Relaxed structures from a DFT study of rutile TiO2 with 1 Zr for Ti in 8 formula units; (101) film clamped to the lattice of MoO2

They can include metastable forms, forms that only their symmetry keeps from distorting, and reference structures, such as a clean host or a free molecule. Many lattices were held, and may come from another functional. Learned potentials proposed many of the starting structures, and made any amorphous part.

A crystal, started in the rutile structure (16 O, 7 Ti and 1 Zr atoms), relaxed in PBEsol while clamped as a (101) film:
24
Lattice="4.6069 4.8013 0.1782 4.6738 -4.8898 0.179 -4.2304 0.0663 -6.0816" pbc="T T T"
O -0.985 -1.467 -5.904
O 1.735 1.47 -5.814
Ti 2.792 -2.623 -4.456
O -0.635 0.904 -4.541
O 1.193 3.915 -4.477
O 1.203 -0.877 -4.432
O 4.018 0.821 -4.4
Ti 2.458 2.589 -4.381
O 1.599 -3.407 -3.122
O 3.485 -1.55 -2.994
Ti 0.354 0.011 -3.024
O 1.561 1.495 -2.955
Ti 4.693 0.031 -2.865
O 3.386 3.289 -2.854
Zr 2.401 -2.498 -1.468
O 1.005 -0.899 -1.511
Ti 2.371 2.538 -1.463
O 3.852 -4.032 -1.408
O 3.834 0.825 -1.431
O 5.661 -0.979 -1.302
O 1.367 1.466 -0.057
O 3.215 3.245 0.047
Ti 4.67 -4.792 0.102
Ti 4.691 -0.121 0.12

A crystal, started in the rutile structure (16 O, 7 Ti and 1 Zr atoms), relaxed in r2SCAN+rVV10 while clamped as a (101) film:
24
Lattice="4.6036 4.8087 0.1808 4.66 -4.8874 0.1801 -4.1989 0.0613 -6.1032" pbc="T T T"
O -0.956 -1.471 -5.922
O 1.752 1.475 -5.838
O -0.621 0.905 -4.556
Ti 2.789 -2.615 -4.471
O 1.218 3.919 -4.492
O 1.226 -0.877 -4.445
O 4.023 0.827 -4.414
Ti 2.483 2.584 -4.394
O 1.601 -3.405 -3.131
O 3.494 -1.547 -3.004
Ti 0.356 0.015 -3.034
O 1.567 1.501 -2.967
Ti 4.699 0.032 -2.872
O 3.4 3.291 -2.861
Zr 2.402 -2.49 -1.473
O 1.012 -0.891 -1.517
Ti 2.389 2.524 -1.467
O 3.844 -4.033 -1.413
O 3.825 0.834 -1.441
O 5.656 -0.972 -1.303
O 1.363 1.471 -0.056
O 3.218 3.25 0.047
Ti 4.651 -4.798 0.107
Ti 4.69 -0.118 0.125

A crystal, started in the rutile structure (16 O, 7 Ti and 1 Zr atoms), relaxed in LDA while clamped as a (101) film:
24
Lattice="4.57 4.7842 0.1702 4.613 -4.8442 0.1708 -4.1464 0.0473 -6.0268" pbc="T T T"
O -0.93 -1.465 -5.847
O 1.756 1.462 -5.77
O -0.602 0.894 -4.506
Ti 2.757 -2.583 -4.428
O 1.235 -0.881 -4.393
O 3.995 0.835 -4.374
O 1.222 3.895 -4.434
Ti 2.489 2.555 -4.345
O 1.586 -3.376 -3.107
O 3.469 -1.523 -2.973
Ti 0.344 0.013 -3.005
O 1.566 1.489 -2.938
Ti 4.674 0.027 -2.845
O 3.396 3.273 -2.83
Zr 2.38 -2.467 -1.459
O 1.005 -0.884 -1.49
Ti 2.39 2.479 -1.455
O 3.805 -3.999 -1.417
O 3.79 0.849 -1.425
O 5.611 -0.951 -1.306
O 1.352 1.468 -0.068
O 3.199 3.245 0.046
Ti 4.595 -4.772 0.101
Ti 4.651 -0.11 0.109
